Relaxed structures from a DFT study of these cases:
- interstitial Ca in Al2Ca (Fd-3m)
- Ca on Al's site paired with interstitial Al in Al2Ca (Fd-3m)
- Ca on Al's site in Al2Ca (Fd-3m)
- Al vacancy in Al2Ca (Fd-3m)
- Ca vacancy in Al2Ca (Fd-3m)
- Al on Ca's site in Al2Ca (Fd-3m)

They can include metastable forms and reference structures, such as a clean host or a free molecule. Learned potentials proposed many of the starting structures, and made any amorphous part.

A periodic cell (Al65Ca31), relaxed in r2SCAN:
96
Lattice="7.9829 7.9829 7.9829 -7.9829 7.9829 7.9829 -7.9829 -7.9829 7.9829" pbc="T T T"
Al 1 2.986 2.993
Ca 0.008 0.014 3.979
Al -4.989 -0.998 4.993
Al -2.994 1.002 4.986
Al -0.984 2.994 4.988
Al 1 4.989 4.996
Ca 2.037 2.045 5.937
Ca -1.993 -1.988 5.968
Ca -5.98 1.992 5.99
Al 3.003 4.979 6.932
Al -4.99 -2.995 7.003
Al -6.975 -1.009 6.996
Al -0.995 1.008 6.974
Al -2.994 2.996 6.98
Al -5.001 4.988 6.981
Ca -7.972 -3.995 7.994
Ca -3.989 -0.012 7.994
Ca 0.008 4.003 7.968
Al -6.998 -6.987 8.968
Al -8.97 -1.009 8.991
Al -0.997 -0.986 8.968
Al -6.975 0.986 8.991
Al 1.003 1.007 8.97
Al -4.99 2.989 8.979
Al 2.994 2.999 8.958
Al -3.001 4.999 8.977
Al 4.983 4.988 8.958
Al -1.008 6.994 8.986
Al 6.975 6.978 8.971
Ca -9.976 1.992 9.986
Ca -1.993 2.014 9.97
Ca -5.996 5.978 9.97
Ca 1.988 5.994 9.987
Ca -5.893 -2.091 10.073
Al -8.963 -2.994 10.976
Al -10.973 -0.998 10.976
Al -2.987 -1.001 10.976
Al -4.99 0.979 10.976
Al -6.986 2.989 10.976
Al 0.995 3 10.966
Al -8.985 4.988 10.965
Al -1.002 5 10.977
Al -3 7.007 10.977
Al 4.982 6.987 10.966
Al -4.979 9.034 10.986
Al 2.982 8.984 10.977
Ca -7.972 -0.012 11.977
Ca -0.015 -0.009 11.962
Ca -3.994 3.997 11.971
Ca 3.988 3.993 11.969
Ca -0.008 7.99 11.977
Al -3.755 11.738 12.206
Al -4.99 -1.001 12.979
Al -10.98 1.002 12.972
Al -2.996 0.983 12.97
Al -8.986 2.996 12.972
Al -1.003 2.993 12.969
Al -6.988 4.999 12.965
Al 0.997 4.988 12.976
Al -4.989 7.008 12.966
Al -2.993 8.992 12.972
Al -1.01 10.975 12.972
Ca -2.046 -2.038 13.92
Ca -9.999 -1.988 13.973
Ca -5.996 2.015 13.973
Ca 1.987 1.992 13.95
Ca -1.993 5.979 13.973
Al -6.998 -0.986 14.968
Al -8.992 1.008 14.971
Al -1.009 0.994 14.957
Al -10.978 2.994 14.982
Al -2.997 2.993 14.963
Al -4.989 5 14.964
Al -6.979 6.995 14.958
Al -0.991 8.972 14.975
Al -2.994 10.976 14.956
Ca -11.987 0.013 15.974
Ca -4.004 -0.009 15.951
Ca -7.997 4.003 15.974
Ca -3.989 7.991 15.957
Ca -0.009 11.971 15.957
Al -6.995 1.007 16.969
Al -12.973 2.985 16.966
Al -5 3 16.96
Al -10.969 4.988 16.966
Al -2.99 4.988 16.962
Ca -10.028 2.044 18.002
Ca -2.016 1.992 17.953
Ca -5.979 5.995 17.953
Al -4.989 8.984 18.948
Al -7.008 2.999 18.96
Al -9.035 4.978 18.969
Ca -3.998 3.993 19.954
Al -7.009 4.988 20.949
Al -5 6.987 20.948
Al -6.996 6.978 22.941

A periodic cell (Al63Ca33), relaxed in r2SCAN:
96
Lattice="7.9829 7.9829 7.9829 -7.9829 7.9829 7.9829 -7.9829 -7.9829 7.9829" pbc="T T T"
Al -3.017 -1.002 3.02
Al 1.012 3.086 3.085
Ca 4.018 4.019 4.017
Ca -0.033 -0.033 4.082
Al -3.004 0.998 4.999
Al -1.025 2.999 5.012
Ca -2.001 -2 5.992
Ca -5.99 1.995 5.99
Ca 1.99 1.991 5.995
Al -4.985 -2.97 6.957
Al -1.006 0.996 6.998
Al -2.994 2.987 6.992
Al -4.962 4.967 6.979
Al 2.985 4.99 6.993
Ca -3.9 7.95 7.949
Ca -3.995 0.002 7.985
Ca -7.978 3.983 7.987
Ca 0.003 3.988 7.984
Ca -6.985 -6.984 8.98
Al -4.897 -4.897 8.994
Al -2.992 -2.991 8.983
Al -0.992 -0.991 8.985
Al -6.985 0.998 8.98
Al 0.998 0.999 8.98
Al -4.982 2.981 8.983
Al 2.987 2.988 8.975
Al -2.983 4.979 8.98
Al 4.987 4.988 8.976
Al 6.893 6.894 8.966
Al -0.985 6.978 8.977
Al 0.998 8.982 8.98
Ca -5.993 -1.986 9.972
Ca -9.975 1.995 9.975
Ca -1.992 1.993 9.976
Ca -5.954 5.896 10.011
Ca 1.994 5.992 9.975
Ca -1.987 9.974 9.972
Ca 5.895 10.012 10.011
Al -9.008 -2.97 10.98
Al -2.994 -0.989 10.967
Al -4.996 0.994 10.969
Al -6.982 2.981 10.983
Al 1.001 3.002 10.962
Al -8.986 4.967 11.003
Al -0.99 4.99 10.968
Al -2.97 6.959 10.98
Al 2.98 8.985 10.983
Al -4.898 8.996 11.067
Ca -7.98 0.002 11.97
Ca 0.005 0.006 11.964
Ca -3.987 3.986 11.978
Ca 3.996 3.997 11.968
Ca 0.002 7.987 11.97
Al -12.945 -1.002 12.948
Al -1.003 3.021 12.948
Al -6.982 -2.991 12.974
Al -4.998 -0.988 12.971
Al -10.966 0.998 12.961
Al -2.996 0.995 12.969
Al -8.973 2.987 12.972
Al -6.985 4.979 12.982
Al 0.998 5.001 12.961
Al -4.985 6.959 12.995
Al 2.986 6.993 12.971
Al -2.992 8.985 12.974
Al -0.989 10.969 12.971
Al 0.994 12.971 12.969
Ca -2.022 -2.022 13.943
Ca 2.029 2.029 13.877
Ca -9.973 -2 13.964
Ca -5.989 1.993 13.973
Ca -2.001 5.994 13.964
Al -1.09 0.984 14.875
Al -10.954 2.999 14.94
Al -6.981 -0.991 14.974
Al -8.967 0.996 14.959
Al -3.017 3.021 14.963
Al -4.997 4.99 14.975
Al -6.988 6.978 14.98
Al 0.995 6.999 14.959
Al -0.992 8.986 14.973
Al -2.994 10.969 14.976
Ca -0.033 4.084 15.932
Ca -4.001 0.006 15.971
Ca -7.982 3.988 15.968
Ca -3.995 7.987 15.966
Al -5.003 3.002 16.966
Al -3.004 5.001 16.963
Al -1.006 6.999 16.96
Ca -5.99 5.991 17.959
Al -8.972 4.99 18.95
Al -4.982 8.984 18.945
Al -6.99 2.988 18.952
Al -2.994 6.993 18.951
Ca -3.997 3.997 19.961
Al -6.999 6.894 22.858

A periodic cell (Al64Ca33), relaxed in r2SCAN:
97
Lattice="7.9829 7.9829 7.9829 -7.9829 7.9829 7.9829 -7.9829 -7.9829 7.9829" pbc="T T T"
Ca 0.914 0.914 0.994
Al -3.077 -1.009 3.146
Ca -3.991 -3.992 3.99
Ca -0.064 -0.064 3.999
Ca 4.024 4.024 4.029
Al -3.002 1.021 5.013
Al -1.004 3.002 5.017
Ca -5.947 1.937 5.947
Ca -1.998 -1.998 6.027
Ca 1.993 1.993 5.979
Ca -1.982 5.976 5.978
Ca 6.01 6.009 6.079
Al -4.987 -2.992 6.96
Al -0.988 0.989 6.984
Al -2.958 2.965 6.991
Al -4.905 4.903 6.976
Al 3.001 5.009 6.993
Ca -3.982 -0.02 7.984
Ca 0.034 3.984 7.984
Ca -3.908 7.934 7.952
Al -4.938 -4.938 8.994
Al -3.008 -3.008 8.992
Al -0.986 -0.987 8.993
Al -6.954 0.921 8.986
Al 1.009 1.009 8.976
Al -4.928 2.927 8.98
Al 3.01 3.009 8.972
Al -2.92 4.947 8.97
Al 5.085 5.085 8.98
Al -8.241 6.074 8.985
Al -0.985 6.969 8.976
Al 6.08 7.732 8.991
Ca -5.99 -2.013 9.968
Ca -9.961 2.011 9.965
Ca -1.97 1.98 9.979
Ca 2.011 6.004 9.965
Ca -5.68 5.806 10.113
Al -6.985 -4.914 11.049
Al -8.99 -2.926 10.997
Al -2.986 -1 10.98
Al -4.986 0.963 10.963
Al -6.935 2.943 10.965
Al 1.015 2.999 10.968
Al -0.97 4.995 10.961
Al -2.927 6.976 10.997
Al -4.914 8.98 11.049
Al 2.944 9.031 10.965
Al -8.991 4.906 11.129
Ca -7.983 -0.005 11.959
Ca 0 0 11.981
Ca -3.954 3.961 11.998
Ca -0.004 7.982 11.959
Al -12.927 -1.012 12.937
Al -5.013 -1.009 12.944
Al -3.03 1.007 12.941
Al -1.012 3.039 12.937
Al -1.008 10.952 12.944
Al 1.008 12.935 12.941
Al -6.977 -2.999 12.963
Al -10.978 1 12.961
Al -8.976 2.966 12.981
Al -6.962 4.981 12.996
Al 1 4.987 12.961
Al -4.981 6.978 13
Al 2.967 6.989 12.981
Al -2.999 8.989 12.963
Ca -6.044 2.034 13.931
Ca 2.012 2.012 13.895
Ca -2.007 6.001 13.96
Al -1.171 1.088 14.845
Al 1.089 14.794 14.846
Al -7.045 -1.015 14.939
Al -10.974 2.996 14.943
Al -1.014 8.919 14.938
Al -8.99 0.99 14.953
Al -3.079 3.078 14.959
Al -5.018 5.024 14.973
Al -6.994 6.994 14.967
Al 0.99 6.976 14.953
Al -2.973 10.983 14.976
Ca -4.349 0.149 15.8
Ca 0.151 11.613 15.798
Ca -0.048 4.075 15.935
Ca -8.003 4 15.967
Ca -3.998 8.017 15.967
Al -7.06 1.028 16.969
Al -5.055 3.054 16.963
Al -3.036 5.063 16.952
Al -1.014 6.998 16.959
Ca -9.996 1.993 17.951
Ca -6.003 6.012 17.962
Ca -2.177 2.307 18.097
Al -7.02 2.997 18.946
Al -2.987 7.013 18.944
Al -8.982 4.996 18.963
Al -4.983 8.998 18.951
Ca -4.022 4.029 19.981
